Monoclinic Pb2ZnO2I2 from first principles

This crystal was derived from Pb2CdO2I2 (C2/m; itself a constructed crystal) by replacing Cd by Zn.

We optimised the atoms and lattice with plane-wave r2SCAN+rVV10 in our DFT code, keeping the symmetry. We then ran G0W0@r2SCAN (VASP) on the result. For comparison we relaxed it with rVV10 (our DFT code).

Computing times, on virtual CPUs of a shared AMD EPYC server
Method | k-points | One run
r2SCAN+rVV10 (our DFT code) | 7×7×4 | 73 s on 1 CPU
rVV10 (our DFT code) | 7×7×4 | 82 s on 1 CPU
r2SCAN (VASP) | 7×7×4 | not given
B3LYP (VASP) | 4×4×2 | not given
HSE06 (our DFT code) | 4×4×2 | 55 s on 1 CPU
G0W0@r2SCAN (VASP) | 4×4×2 | not given
One run is the wall time to compute the 7-atom cell from scratch, at fixed geometry with those k-points, plus any analysis of its bands, orbitals and charges, which differs between methods.

The G0W0@r2SCAN gap is rough, as its basis and k-mesh aren't fully converged. Spin-orbit coupling is left out of the properties listed below, though the crystal holds I and Pb. The formation energy's elemental references include the I2 molecule.

The crystal is monoclinic (C2/m). Its primitive cell in extended XYZ format, in Å:
7
Lattice="5.9005 -2.0125 -0.0858 5.9005 2.0125 -0.0858 -4.2289 0 7.0948" pbc="T T T"
O 1.854 0 0.36
O 5.718 0 6.564
Zn 0 0 0
I 2.217 0 4.751
I 5.355 0 2.172
Pb -1.01 0 5.543
Pb 8.583 0 1.38

Zn has 4 I at 3.07 and 2 O at 1.89 Å; Pb has 3 O at 2.35 to 2.44 Å.

At 0 K, r2SCAN+rVV10 finds no imaginary vibration at the zone centre.

Property | r2SCAN+rVV10 | G0W0@r2SCAN | rVV10
Band gap (eV) | 2.57 | 3.20 | 2.14
Formation energy (eV/atom) | −1.253 | n/a | −1.227
Volume per atom (Å³) | 23.86 | n/a | 24.97
Bulk modulus (GPa) | n/a | n/a | 37
Harmonic-mean electron mass (m_e) | 0.424 | n/a | 0.427
Harmonic-mean hole mass (m_e) | 0.88 | n/a | n/a

In r2SCAN+rVV10 the gap is indirect; the valence edge is mainly O p, I p and Pb s.